Relaxed structures from a DFT study of a Ti vacancy in a stack of monoclinic HfO2(001) between Ti3AlC(001) electrodes

They can include metastable forms and reference structures, such as a clean host or a free molecule. Learned potentials proposed many of the starting structures, and made any amorphous part.

A periodic cell (Al24C16Hf60O120Ti55, net moment 0.3 μB), relaxed in r2SCAN:
275
Lattice="11.465 0 0 0.1213 11.555 0 -0.1703 -0.0264 27.0617" pbc="T T T"
Al 5.27 0.045 0.015
Al 11.015 0.04 0.05
Ti 5.626 3.131 0.003
Al 8.39 8.83 0.024
Ti 2.593 6.082 0.061
Al 8.299 3.1 0.218
Al 5.433 5.796 0.226
Al 2.554 8.804 0.192
Ti 1.085 1.592 1.838
Ti 6.879 10.224 1.827
Ti 3.913 1.594 1.871
Ti 9.749 7.312 1.947
C 2.474 0.134 1.964
C 8.215 0.108 2.032
Ti 6.764 1.53 2.002
Ti 9.68 1.536 2.031
C 11.119 3.003 2.049
Ti 1.134 4.451 1.986
Ti 6.916 7.367 1.982
C 5.434 8.762 1.992
C 11.193 8.771 2.018
Ti 4.044 10.243 2.008
Ti 9.723 10.192 1.967
C 5.383 3.012 2.092
Ti 3.939 4.444 2.147
Ti 9.739 4.48 2.143
C 8.296 5.894 2.08
Ti 1.133 10.256 2.062
Ti 6.845 4.46 2.227
C 2.549 5.885 2.158
Ti 1.129 7.303 2.156
Ti 4.012 7.298 2.2
Ti 8.136 0.034 4.106
Al 5.347 0.104 4.114
Al 11.076 0.128 4.09
Ti 2.533 0.216 4.066
Al 2.515 3.01 4.125
Ti 11.202 3.006 4.141
Ti 11.09 8.728 4.115
Al 2.593 8.828 4.105
Ti 5.53 8.845 4.103
Al 8.303 8.774 4.122
Ti 5.319 2.899 4.177
Al 8.263 2.978 4.161
Al 5.468 5.905 4.181
Al 11.178 5.884 4.164
Ti 8.348 5.977 4.21
Ti 1.142 10.241 6.046
Ti 3.986 7.328 6.089
C 2.489 0.119 6.16
C 8.216 0.099 6.187
Ti 9.677 1.528 6.16
C 11.116 2.993 6.236
Ti 3.931 4.436 6.189
Ti 6.864 4.434 6.203
Ti 1.114 7.298 6.174
C 5.442 8.768 6.178
C 11.182 8.774 6.217
Ti 9.713 10.175 6.193
Ti 4.069 10.268 6.208
Ti 6.744 1.479 6.303
Ti 1.117 1.603 6.267
C 5.399 2.999 6.267
Ti 1.126 4.453 6.311
Ti 9.759 4.488 6.25
C 2.545 5.899 6.274
Ti 6.921 7.373 6.309
Ti 3.932 1.555 6.372
C 8.289 5.896 6.371
Ti 9.738 7.338 6.401
Ti 6.887 10.212 6.384
Al 2.571 8.87 8.013
Al 11.051 0.039 8.081
Al 8.297 2.934 8.076
Al 5.403 5.868 8.1
Al 11.139 5.853 8.246
Ti 2.278 -0.006 8.268
Al 5.302 0.069 8.347
Ti 8.29 0.172 8.306
Al 2.589 3.1 8.261
Ti 5.336 3.207 8.336
Ti 5.377 8.599 8.26
Ti 11.332 8.952 8.335
Ti 11.126 2.769 8.366
Ti 2.665 6.154 8.429
Al 8.414 8.919 8.425
Ti 8.328 5.55 8.543
O 3.577 3.209 9.898
O 10.31 5.852 9.938
O 2.462 0.71 10.018
O 5.747 8.281 10.131
O 8.029 0.914 10.162
O 0.24 2.374 10.332
O 11.286 8.601 10.261
O 5.266 11.481 10.294
O 2.567 6.729 10.447
O 7.569 4.817 10.509
Hf 6.407 6.433 10.877
Hf 1.815 8.534 10.866
Hf 4.039 1.557 11.012
Hf 10.933 4.123 10.951
Hf 7.758 2.829 11.103
Hf 8.833 10.913 11.105
Hf 0.839 0.644 11.239
Hf 3.191 4.936 11.198
Hf 10.13 7.365 11.341
Hf 5.425 9.779 11.38
O 5.814 2.501 11.504
O 8.116 7.236 11.646
O 10.392 0.108 11.73
O 1.218 4.69 11.697
O 3.483 9.407 11.676
O 9.608 3.095 12.147
O 5.085 5.374 12.075
O 7.336 10.046 12.242
O 2.732 0.769 12.436
O 0.553 7.61 12.4
O 3.529 3.172 12.542
O 1.234 10.178 12.472
O 10.391 5.591 12.573
O 5.835 7.853 12.643
O 8.098 0.91 12.656
O 9.7 8.781 12.876
O 0.473 1.668 13.043
O 7.379 3.85 13.054
O 2.863 6.062 13.123
O 5.092 10.84 13.167
Hf 5.408 3.547 13.438
Hf 9.956 1.237 13.519
Hf 0.865 5.834 13.543
Hf 7.709 8.194 13.492
Hf 3.068 10.463 13.525
Hf 9.076 4.552 13.883
Hf 4.528 6.851 13.914
Hf 11.467 9.178 13.887
Hf 6.889 11.511 13.938
Hf 2.228 2.228 13.973
O 5.8 1.735 14.253
O 1.288 4.01 14.327
O 8.226 6.397 14.28
O 3.572 8.628 14.288
O 10.575 11.009 14.335
O 9.995 2.884 14.843
O 5.454 5.16 14.824
O 0.909 7.472 14.938
O 7.789 9.809 14.872
O 3.098 0.514 14.971
O 8.471 0.804 15.199
O 3.892 3.116 15.169
O 10.816 5.426 15.175
O 6.262 7.743 15.2
O 1.65 10.037 15.165
O 8.065 4.264 15.715
O 10.344 8.819 15.662
O 1.14 1.907 15.774
O 3.564 6.574 15.808
O 5.905 11.219 15.808
Hf 4.778 1.428 16.137
Hf 0.229 3.74 16.133
Hf 7.145 6.065 16.13
Hf 9.479 10.665 16.123
Hf 2.574 8.344 16.15
Hf 8.532 2.448 16.528
Hf 3.973 4.729 16.549
Hf 10.882 7.054 16.549
Hf 1.635 0.104 16.586
Hf 6.315 9.37 16.561
O 6.521 2.174 16.892
O 1.965 4.471 16.907
O 4.306 9.111 16.907
O 8.874 6.716 16.965
O 11.214 11.312 16.955
O 10.415 2.709 17.472
O 5.871 5.034 17.505
O 1.311 7.323 17.538
O 8.214 9.645 17.52
O 3.537 0.397 17.554
O 8.82 0.561 17.78
O 4.25 2.856 17.774
O 11.169 5.183 17.804
O 6.611 7.493 17.81
O 2.051 9.785 17.833
O 1.262 1.111 18.408
O 8.159 3.5 18.352
O 3.618 5.692 18.441
O 10.511 8.124 18.358
O 5.947 10.34 18.426
Hf 10.71 0.83 18.746
Hf 6.155 3.158 18.733
Hf 1.605 5.449 18.77
Hf 8.503 7.785 18.782
Hf 3.947 10.075 18.791
Hf 3.006 1.815 19.188
Hf 9.88 4.183 19.162
Hf 5.348 6.471 19.195
Hf 0.772 8.757 19.207
Hf 7.688 11.086 19.178
O 6.63 1.344 19.529
O 2.004 3.584 19.511
O 4.348 8.235 19.547
O 11.36 10.591 19.621
O 9.056 6.035 19.676
O 10.764 2.501 20.043
O 1.671 7.081 20.142
O 3.899 0.136 20.155
O 6.274 4.778 20.164
O 8.581 9.408 20.159
O 9.254 0.407 20.37
O 4.688 2.74 20.352
O 7.02 7.354 20.421
O 0.139 5.027 20.454
O 2.462 9.643 20.545
O 8.789 3.853 20.953
O 11.146 8.415 21.015
O 6.646 10.807 21.012
O 1.963 1.482 21.077
O 4.362 6.176 21.065
Hf 5.533 1.012 21.341
Hf 1.003 3.307 21.347
Hf 7.922 5.66 21.443
Hf 3.4 7.945 21.446
Hf 10.294 10.29 21.405
Hf 9.239 2.049 21.722
Hf 4.853 4.328 21.801
Hf 0.234 6.641 21.831
Hf 7.102 8.998 21.834
Hf 2.469 11.228 21.928
O 2.799 3.949 22.126
O 7.281 1.641 22.225
O 5.09 8.738 22.215
O 0.513 10.9 22.385
O 11.134 2.28 22.514
O 9.73 5.969 22.505
O 2.105 6.859 22.683
O 4.242 0.036 22.79
O 6.681 4.641 22.836
O 9.066 9.226 22.766
O 9.559 0.23 22.944
O 5.032 2.458 22.898
O 7.424 7.198 22.979
O 0.533 4.729 23.147
O 2.843 9.341 23.307
O 8.859 3.145 23.577
O 11.325 7.76 23.62
O 4.432 5.313 23.674
O 6.78 10.079 23.678
O 1.937 0.725 23.867
Hf 2.479 4.878 23.939
Hf -0.069 0.854 23.976
Hf 6.973 2.541 24.089
Hf 9.312 7.386 24.053
Hf 4.8 9.79 24.121
Hf 3.77 1.594 24.328
Hf 10.294 4.308 24.303
Hf 6.138 6.17 24.438
Hf 8.647 10.673 24.377
Hf 1.615 8.141 24.518
O 5.335 7.977 24.876
O 7.618 0.815 24.961
O 2.655 3.211 25.038
O 8.191 5.955 25.012
O 11.127 2.607 25.064
O 2.254 6.392 25.197
O 5.354 2.37 25.316
O 10.56 11.245 25.316
O 9.04 8.858 25.419
O 4.283 11.461 25.422
Ti 5.181 8.495 26.903
Ti 2.533 11.441 26.934
Ti 7.911 0.371 26.987
Ti 10.894 3.037 26.971
Al 2.421 3.064 26.98
Ti 8.008 5.688 26.985
Al 10.915 5.821 26.98
Ti 11.048 8.716 26.983

A periodic cell (Al24C16Hf60O120Ti55, net moment 0.4 μB), relaxed in r2SCAN:
275
Lattice="11.465 0 0 0.1213 11.555 0 -0.1703 -0.0264 27.0617" pbc="T T T"
Al 11.009 0.03 0.043
Ti 5.633 3.117 0.007
Al 8.388 8.837 0.029
Ti 2.597 6.12 0.092
Al 8.293 3.102 0.239
Al 5.436 5.793 0.238
Al 2.553 8.808 0.219
Ti 1.082 1.595 1.719
Ti 3.941 1.562 1.781
Ti 1.089 4.48 1.805
Ti 6.869 10.237 1.833
Ti 9.764 7.3 1.949
C 8.22 0.11 2.026
C 2.471 0.157 1.979
Ti 6.785 1.544 2.019
Ti 3.908 4.385 2.041
Ti 6.926 7.379 1.986
C 5.429 8.765 1.994
C 11.195 8.78 2.016
Ti 4.037 10.249 2.038
Ti 9.723 10.193 1.973
Ti 9.693 1.541 2.058
C 5.37 2.992 2.116
C 11.146 3.004 2.07
C 8.295 5.892 2.076
Ti 1.132 10.276 2.094
Ti 6.831 4.461 2.241
Ti 9.734 4.466 2.159
C 2.537 5.86 2.237
Ti 1.135 7.321 2.172
Ti 4.022 7.286 2.216
Ti 8.141 0.031 4.103
Al 5.342 0.104 4.114
Al 11.102 0.161 4.087
Ti 2.538 0.402 4.064
Ti 11.375 3.026 4.14
Ti 11.07 8.743 4.114
Ti 5.556 8.831 4.103
Al 8.306 8.783 4.118
Al 2.6 8.877 4.105
Ti 5.282 2.868 4.179
Al 8.268 2.981 4.162
Al 2.377 5.375 4.185
Al 5.442 5.868 4.181
Al 11.129 5.9 4.174
Ti 8.336 6.003 4.208
Ti 1.142 10.267 6.021
C 2.497 0.149 6.146
Ti 9.702 1.534 6.128
C 2.538 5.873 6.148
Ti 4.003 7.316 6.07
C 8.231 0.105 6.185
C 11.14 3.013 6.213
Ti 6.846 4.439 6.18
Ti 9.739 4.476 6.24
Ti 1.121 7.322 6.167
C 5.442 8.776 6.181
C 11.187 8.787 6.215
Ti 9.715 10.176 6.179
Ti 4.058 10.264 6.174
Ti 6.777 1.499 6.286
Ti 1.134 1.624 6.343
C 5.392 2.979 6.251
Ti 3.914 4.378 6.261
Ti 6.929 7.389 6.294
C 8.283 5.899 6.371
Ti 9.747 7.335 6.391
Ti 6.874 10.237 6.38
Ti 3.988 1.504 6.466
Ti 1.082 4.49 6.561
Al 2.572 8.868 7.989
Al 11.057 0.038 8.067
Al 8.297 2.937 8.06
Al 5.402 5.869 8.085
Ti 8.312 0.188 8.294
Al 2.596 3.074 8.295
Ti 5.378 3.207 8.344
Al 11.097 5.904 8.271
Ti 5.371 8.591 8.256
Ti 11.33 8.965 8.327
Ti 2.413 11.529 8.27
Al 5.327 0.055 8.374
Ti 11.101 2.742 8.374
Ti 2.663 6.171 8.371
Al 8.415 8.931 8.417
Ti 8.288 5.542 8.525
O 3.549 3.228 9.923
O 2.455 0.694 10.022
O 10.3 5.853 9.953
O 5.746 8.279 10.129
O 8.028 0.915 10.157
O 0.239 2.376 10.331
O 11.291 8.592 10.252
O 5.272 11.476 10.309
O 2.548 6.712 10.421
O 7.566 4.816 10.502
Hf 1.818 8.525 10.848
Hf 6.406 6.432 10.871
Hf 4.035 1.558 11.002
Hf 10.93 4.123 10.954
Hf 7.757 2.83 11.095
Hf 8.828 10.916 11.1
Hf 0.836 0.64 11.245
Hf 3.191 4.947 11.205
Hf 10.131 7.371 11.347
Hf 5.421 9.768 11.385
O 5.81 2.506 11.489
O 8.114 7.234 11.645
O 10.386 0.107 11.73
O 1.216 4.692 11.696
O 3.478 9.397 11.677
O 9.608 3.096 12.146
O 5.083 5.378 12.076
O 7.337 10.044 12.241
O 2.737 0.772 12.435
O 0.556 7.613 12.4
O 3.53 3.178 12.547
O 1.232 10.185 12.47
O 10.391 5.592 12.577
O 5.833 7.855 12.644
O 8.094 0.911 12.653
O 9.7 8.778 12.881
O 0.472 1.667 13.043
O 7.378 3.849 13.049
O 2.862 6.066 13.118
O 5.091 10.829 13.174
Hf 5.408 3.546 13.436
Hf 9.952 1.237 13.518
Hf 0.861 5.835 13.544
Hf 7.708 8.193 13.492
Hf 3.066 10.462 13.524
Hf 9.073 4.551 13.882
Hf 4.528 6.852 13.915
Hf 11.469 9.179 13.887
Hf 6.886 11.509 13.937
Hf 2.23 2.229 13.972
O 5.796 1.733 14.248
O 1.288 4.011 14.326
O 8.224 6.396 14.28
O 3.569 8.627 14.29
O 10.574 11.01 14.334
O 9.993 2.884 14.842
O 5.452 5.158 14.823
O 0.908 7.471 14.938
O 7.788 9.807 14.871
O 3.096 0.513 14.97
O 8.469 0.804 15.196
O 3.89 3.114 15.17
O 10.814 5.425 15.176
O 6.26 7.741 15.2
O 1.648 10.036 15.164
O 8.062 4.264 15.713
O 10.345 8.819 15.662
O 1.139 1.908 15.773
O 3.562 6.572 15.808
O 5.906 11.219 15.808
Hf 4.777 1.427 16.137
Hf 0.228 3.74 16.133
Hf 7.143 6.064 16.131
Hf 9.478 10.664 16.122
Hf 2.573 8.344 16.151
Hf 8.53 2.447 16.527
Hf 3.971 4.728 16.549
Hf 1.633 0.104 16.585
Hf 10.881 7.054 16.55
Hf 6.313 9.37 16.561
O 6.519 2.175 16.89
O 1.964 4.471 16.908
O 4.304 9.11 16.906
O 8.872 6.716 16.965
O 11.213 11.312 16.954
O 10.413 2.708 17.471
O 5.869 5.034 17.504
O 1.31 7.322 17.54
O 8.213 9.644 17.52
O 3.535 0.397 17.552
O 8.818 0.56 17.778
O 4.249 2.855 17.774
O 11.168 5.183 17.804
O 6.609 7.493 17.811
O 2.049 9.785 17.833
O 1.26 1.11 18.406
O 8.158 3.5 18.351
O 3.616 5.69 18.442
O 10.509 8.123 18.359
O 5.945 10.338 18.425
Hf 10.709 0.829 18.745
Hf 6.153 3.157 18.733
Hf 1.602 5.449 18.771
Hf 8.501 7.784 18.783
Hf 3.945 10.073 18.791
Hf 3.004 1.815 19.186
Hf 9.878 4.183 19.162
Hf 5.345 6.472 19.196
Hf 0.771 8.757 19.209
Hf 7.686 11.085 19.177
O 6.627 1.342 19.526
O 2 3.583 19.508
O 4.344 8.234 19.547
O 11.36 10.591 19.622
O 9.055 6.035 19.678
O 10.761 2.5 20.04
O 1.67 7.08 20.146
O 3.898 0.137 20.15
O 6.272 4.777 20.164
O 8.579 9.407 20.158
O 4.686 2.741 20.349
O 9.252 0.405 20.368
O 7.018 7.353 20.42
O 0.137 5.028 20.454
O 2.46 9.643 20.546
O 8.788 3.854 20.953
O 11.145 8.415 21.017
O 6.644 10.805 21.009
O 1.963 1.483 21.074
O 4.362 6.177 21.066
Hf 5.528 1.01 21.338
Hf 1.002 3.307 21.347
Hf 7.919 5.66 21.444
Hf 3.395 7.944 21.448
Hf 10.294 10.29 21.408
Hf 9.24 2.047 21.718
Hf 4.849 4.327 21.801
Hf 0.234 6.641 21.835
Hf 7.103 8.997 21.833
Hf 2.464 11.231 21.929
O 2.797 3.957 22.118
O 7.278 1.641 22.22
O 5.09 8.734 22.211
O 0.51 10.901 22.388
O 11.135 2.272 22.508
O 9.728 5.968 22.51
O 2.104 6.854 22.69
O 4.239 0.033 22.784
O 6.678 4.639 22.836
O 9.066 9.227 22.766
O 9.556 0.233 22.943
O 5.025 2.454 22.895
O 7.423 7.198 22.98
O 0.529 4.729 23.143
O 2.842 9.332 23.31
O 8.855 3.145 23.569
O 11.326 7.761 23.624
O 4.432 5.315 23.677
O 6.776 10.081 23.671
O 1.937 0.726 23.863
Hf 2.477 4.886 23.935
Hf -0.069 0.858 23.983
Hf 6.97 2.542 24.078
Hf 9.313 7.389 24.061
Hf 4.797 9.781 24.111
Hf 3.773 1.588 24.334
Hf 10.281 4.318 24.291
Hf 6.138 6.173 24.44
Hf 8.639 10.677 24.374
Hf 1.613 8.136 24.538
O 5.342 7.981 24.883
O 7.611 0.818 24.962
O 2.652 3.212 25.021
O 8.189 5.95 25.009
O 11.118 2.62 25.052
O 2.243 6.379 25.213
O 5.356 2.392 25.308
O 10.547 11.241 25.312
O 9.008 8.861 25.415
O 4.301 11.443 25.403
Al 2.412 3.055 26.938
Al 10.895 5.83 26.949
Ti 5.169 8.481 26.918
Ti 2.531 11.417 26.933
Ti 7.919 0.385 26.99
Ti 10.852 3.021 26.959
Ti 8.005 5.684 26.987
Ti 11.062 8.724 26.995
Al 5.106 -0.009 27.058

A periodic cell (Al24C16Hf60O120Ti55, net moment 0.5 μB), relaxed in r2SCAN:
275
Lattice="11.465 0 0 0.1213 11.555 0 -0.1703 -0.0264 27.0617" pbc="T T T"
Al 5.268 0.05 0.014
Al 11.009 0.04 0.046
Ti 5.623 3.13 0.009
Al 8.374 8.831 0.009
Ti 2.588 6.07 0.088
Al 8.29 3.098 0.236
Al 5.423 5.8 0.231
Al 2.549 8.806 0.232
Ti 1.078 1.59 1.822
Ti 6.883 10.211 1.81
Ti 3.894 1.602 1.86
Ti 9.717 7.329 1.924
Ti 9.709 10.189 1.95
C 2.461 0.116 1.975
C 8.206 0.108 2.026
Ti 6.746 1.516 2.011
Ti 9.675 1.531 2.046
Ti 1.132 4.423 1.951
Ti 6.908 7.372 1.97
C 5.414 8.771 2.022
C 11.188 8.781 2.033
Ti 4.06 10.273 2.005
C 5.38 3.005 2.096
C 11.105 2.998 2.051
Ti 3.94 4.432 2.121
Ti 9.741 4.49 2.148
C 8.284 5.892 2.085
Ti 1.059 7.272 2.076
Ti 1.112 10.262 2.053
Ti 6.834 4.458 2.243
C 2.536 5.894 2.209
Ti 4.003 7.321 2.186
Ti 8.127 0.017 4.102
Al 5.328 0.089 4.111
Al 11.089 0.098 4.091
Ti 2.529 0.238 4.06
Al 2.517 2.98 4.134
Ti 11.194 2.986 4.142
Ti 11.037 8.721 4.11
Al 8.304 8.772 4.123
Ti 5.588 8.863 4.107
Ti 5.321 2.875 4.178
Al 8.257 2.972 4.158
Al 2.453 5.908 4.189
Al 5.443 5.921 4.186
Al 11.128 5.892 4.172
Ti 8.332 5.987 4.215
Ti 1.171 10.19 6.012
C 2.484 0.087 6.141
Ti 9.661 1.526 6.141
Ti 3.975 7.354 6.114
C 8.213 0.09 6.186
C 11.101 2.978 6.237
Ti 3.942 4.419 6.211
Ti 6.86 4.418 6.187
Ti 9.759 4.491 6.247
C 2.538 5.888 6.189
C 5.426 8.772 6.164
C 11.186 8.766 6.192
Ti 9.719 10.173 6.194
Ti 4.12 10.312 6.238
Ti 6.722 1.45 6.296
Ti 1.099 1.575 6.269
C 5.4 2.981 6.27
Ti 1.03 7.24 6.282
Ti 6.906 7.365 6.316
Ti 3.905 1.565 6.38
Ti 1.126 4.404 6.368
C 8.276 5.887 6.378
Ti 9.695 7.361 6.427
Ti 6.915 10.178 6.401
Al 2.567 8.856 7.974
Al 11.056 0.026 8.059
Al 8.284 2.92 8.059
Al 5.395 5.863 8.098
Ti 8.298 0.174 8.301
Al 2.587 3.077 8.272
Ti 5.342 3.198 8.339
Al 11.118 5.83 8.256
Ti 5.38 8.598 8.262
Ti 11.316 8.949 8.334
Ti 2.399 11.537 8.264
Al 5.309 0.069 8.354
Ti 11.106 2.745 8.367
Ti 2.652 6.125 8.389
Al 8.415 8.928 8.443
Ti 8.299 5.514 8.54
O 3.565 3.211 9.903
O 10.315 5.845 9.946
O 2.463 0.703 10.016
O 5.735 8.272 10.135
O 8.035 0.916 10.16
O 0.237 2.365 10.328
O 11.299 8.591 10.255
O 5.27 11.486 10.301
O 2.566 6.72 10.423
O 7.574 4.819 10.507
Hf 1.826 8.525 10.848
Hf 6.409 6.432 10.877
Hf 4.038 1.558 11.012
Hf 10.941 4.117 10.952
Hf 7.764 2.831 11.098
Hf 8.832 10.915 11.107
Hf 0.842 0.637 11.242
Hf 3.196 4.942 11.193
Hf 10.137 7.365 11.339
Hf 5.426 9.778 11.378
O 5.815 2.51 11.486
O 8.119 7.236 11.642
O 10.393 0.107 11.729
O 1.225 4.687 11.695
O 3.484 9.405 11.674
O 9.611 3.095 12.147
O 5.087 5.375 12.075
O 7.338 10.046 12.242
O 2.734 0.77 12.435
O 0.562 7.611 12.397
O 3.534 3.174 12.542
O 1.236 10.182 12.47
O 10.397 5.59 12.574
O 5.839 7.853 12.645
O 8.099 0.912 12.655
O 9.705 8.779 12.874
O 0.475 1.67 13.04
O 7.382 3.851 13.05
O 2.867 6.067 13.114
O 5.094 10.837 13.167
Hf 5.412 3.549 13.434
Hf 9.957 1.238 13.518
Hf 0.868 5.837 13.541
Hf 7.713 8.194 13.491
Hf 3.07 10.462 13.524
Hf 9.079 4.552 13.882
Hf 4.53 6.852 13.913
Hf 11.471 9.179 13.884
Hf 6.89 11.511 13.937
Hf 2.231 2.231 13.972
O 5.8 1.735 14.247
O 1.293 4.013 14.327
O 8.228 6.397 14.278
O 3.575 8.629 14.289
O 10.578 11.01 14.333
O 9.998 2.885 14.842
O 5.456 5.16 14.822
O 0.912 7.473 14.937
O 7.792 9.809 14.87
O 3.1 0.515 14.97
O 8.473 0.805 15.197
O 3.894 3.117 15.169
O 10.818 5.427 15.176
O 6.265 7.743 15.2
O 1.653 10.037 15.165
O 8.067 4.265 15.713
O 10.348 8.82 15.66
O 1.142 1.909 15.772
O 3.565 6.574 15.806
O 5.907 11.22 15.806
Hf 4.78 1.429 16.136
Hf 0.232 3.743 16.133
Hf 7.147 6.066 16.129
Hf 9.482 10.666 16.122
Hf 2.577 8.346 16.15
Hf 8.534 2.449 16.527
Hf 3.975 4.73 16.549
Hf 10.885 7.056 16.549
Hf 1.637 0.106 16.585
Hf 6.317 9.371 16.56
O 6.523 2.176 16.89
O 1.967 4.472 16.909
O 4.308 9.111 16.907
O 8.876 6.719 16.963
O 11.217 11.315 16.954
O 10.417 2.711 17.472
O 5.872 5.036 17.503
O 1.313 7.325 17.539
O 8.216 9.647 17.519
O 3.539 0.399 17.552
O 8.822 0.563 17.778
O 4.252 2.858 17.774
O 11.172 5.185 17.805
O 6.613 7.495 17.811
O 2.053 9.788 17.834
O 1.264 1.114 18.407
O 8.161 3.502 18.351
O 3.619 5.695 18.441
O 10.513 8.125 18.358
O 5.949 10.342 18.425
Hf 10.712 0.833 18.745
Hf 6.157 3.161 18.733
Hf 1.606 5.453 18.772
Hf 8.505 7.787 18.782
Hf 3.949 10.077 18.791
Hf 3.008 1.818 19.188
Hf 9.882 4.185 19.163
Hf 5.349 6.475 19.196
Hf 0.774 8.76 19.208
Hf 7.69 11.089 19.177
O 6.631 1.346 19.528
O 2.007 3.588 19.513
O 4.349 8.239 19.549
O 11.361 10.593 19.62
O 9.056 6.037 19.676
O 10.766 2.504 20.043
O 1.674 7.084 20.146
O 3.9 0.14 20.153
O 6.274 4.781 20.163
O 8.582 9.411 20.157
O 9.255 0.411 20.369
O 4.69 2.744 20.351
O 7.021 7.358 20.421
O 0.142 5.032 20.456
O 2.464 9.646 20.547
O 8.789 3.856 20.952
O 11.149 8.418 21.018
O 6.648 10.81 21.011
O 1.965 1.486 21.076
O 4.363 6.18 21.066
Hf 5.535 1.015 21.34
Hf 1.008 3.312 21.349
Hf 7.921 5.663 21.444
Hf 3.4 7.948 21.449
Hf 10.295 10.293 21.405
Hf 9.24 2.053 21.721
Hf 4.853 4.331 21.802
Hf 0.238 6.646 21.836
Hf 7.104 9.001 21.835
Hf 2.469 11.232 21.928
O 2.802 3.952 22.131
O 7.282 1.646 22.225
O 5.09 8.742 22.217
O 0.513 10.906 22.382
O 11.134 2.289 22.516
O 9.731 5.972 22.504
O 2.109 6.863 22.692
O 4.243 0.04 22.787
O 6.68 4.646 22.837
O 9.067 9.229 22.764
O 9.56 0.236 22.941
O 5.033 2.461 22.896
O 7.424 7.201 22.979
O 0.539 4.734 23.145
O 2.842 9.345 23.314
O 8.859 3.151 23.577
O 11.329 7.761 23.627
O 4.432 5.32 23.676
O 6.78 10.083 23.676
O 1.939 0.729 23.866
Hf 2.483 4.89 23.946
Hf -0.067 0.856 23.974
Hf 6.974 2.547 24.088
Hf 9.313 7.379 24.058
Hf 4.799 9.797 24.119
Hf 3.773 1.601 24.326
Hf 10.307 4.303 24.295
Hf 6.134 6.182 24.442
Hf 8.647 10.677 24.374
Hf 1.616 8.144 24.535
O 5.331 7.989 24.884
O 7.617 0.82 24.959
O 2.653 3.215 25.039
O 8.173 5.97 25.023
O 11.13 2.604 25.065
O 2.242 6.392 25.215
O 5.354 2.384 25.314
O 10.562 11.245 25.31
O 9.04 8.862 25.413
O 4.289 11.467 25.416
Ti 5.176 8.496 26.916
Ti 2.529 11.445 26.932
Ti 7.91 0.378 26.984
Ti 10.876 3.026 26.973
Al 2.413 3.061 26.971
Ti 7.995 5.684 26.988
Al 10.902 5.815 26.976
Ti 11.021 8.72 26.973
